Relaxed structures from a DFT study of the Al-rich antiphase boundary on (1 1 1) with displacement vector 1/2[1 0 0] in fluorite AuAl2

They can include metastable forms and reference structures, such as a clean host or a free molecule. Learned potentials proposed many of the starting structures, and made any amorphous part.

The faulted cell (Al28Au13), relaxed in r2SCAN:
{"group": "P-1", "cell": {"a": 4.251, "b": 4.251, "c": 48.369, "alpha": 89.99, "beta": 87.5, "gamma": 60.0}, "sites": [["Al", "2i", 0.0334, 0.7329, 0.6998], ["Al", "2i", 0.0359, 0.2328, 0.1975], ["Al", "2i", 0.107, 0.1969, 0.09], ["Al", "2i", 0.1072, 0.6959, 0.5898], ["Al", "2i", 0.1776, 0.6614, 0.4819], ["Al", "2i", 0.1784, 0.1606, 0.9821], ["Al", "2i", 0.25, 0.6252, 0.374], ["Al", "2i", 0.2504, 0.1244, 0.8743], ["Al", "2i", 0.3217, 0.5896, 0.268], ["Al", "2i", 0.3228, 0.0876, 0.7643], ["Al", "2i", 0.3919, 0.0533, 0.6615], ["Al", "2i", 0.3925, 0.5544, 0.1619], ["Al", "2i", 0.4642, 0.5182, 0.054], ["Al", "2i", 0.4653, 0.0172, 0.5541], ["Au", "1e", 0.5, 0.5, 0], ["Au", "2i", 0.0711, 0.2151, 0.1438], ["Au", "2i", 0.144, 0.6779, 0.5358], ["Au", "2i", 0.2142, 0.1425, 0.9282], ["Au", "2i", 0.2868, 0.6072, 0.3203], ["Au", "2i", 0.3574, 0.5723, 0.2156], ["Au", "2i", 0.4286, 0.0354, 0.6079]]}
